Relaxed structures: Fm-3m Ca(100) on I4/mmm TiAl3(001)

1 cell of Ca(100) on 1 of TiAl3(001), with [01-1] along [100]; the film is strained by −2.9% and −2.9% in the plane and +3.6% along its normal. The learned potential PET-MAD placed the film on the substrate, for up to three pairs of terminations. DFT then relaxed up to 6 Å on each side of the interface, with the rest of the substrate held and the rest of the film rigid, and the same atoms of each slab alone.

The interface (Al9Ca5Ti3), relaxed in r2SCAN+rVV10:
17
Lattice="3.8156 0 0 0 3.8156 0 0 0 38.4" pbc="T T F"
Al 3.814 3.811 6.84
Ti 1.906 1.902 6.945
Al 3.814 1.909 8.991
Al 1.904 3.814 8.99
Al 1.907 1.908 11.129
Ti 0 0 11.192
Al 1.906 0.001 13.312
Al 3.813 1.909 13.312
Al 3.812 0.002 15.437
Ti 1.904 1.91 15.466
Al 1.904 0.002 17.51
Al 3.811 1.91 17.51
Ca 1.901 1.912 20.04
Ca 3.806 0.008 23.062
Ca 1.897 1.917 25.952
Ca 3.803 0.006 28.818
Ca 1.895 1.912 31.624

The strained slab of Fm-3m Ca(100) alone (Ca5), relaxed in r2SCAN+rVV10:
5
Lattice="3.8156 0 0 0 3.8156 0 0 0 25.6" pbc="T T F"
Ca 1.9 1.918 7.236
Ca 3.808 0.011 9.976
Ca 1.901 1.92 12.783
Ca 3.807 0.009 15.649
Ca 1.899 1.915 18.455

The interface (Al9Ca5Ti3), relaxed in r2SCAN+rVV10:
17
Lattice="3.8156 0 0 0 3.8156 0 0 0 38.4" pbc="T T F"
Al 1.906 0.002 6.801
Al 0 1.908 6.801
Ti 0.001 3.814 8.841
Al 1.907 1.908 8.9
Al 1.907 0 10.986
Al 0 1.907 10.987
Ti 1.908 1.903 13.103
Al 0 3.811 13.132
Al 0.001 1.899 15.269
Al 1.909 3.804 15.26
Al 1.911 1.88 17.387
Ti 0.002 3.8 17.361
Ca 1.915 3.566 20.087
Ca 0.015 1.624 23.055
Ca 1.925 3.518 25.95
Ca 0.016 1.607 28.816
Ca 1.923 3.513 31.621
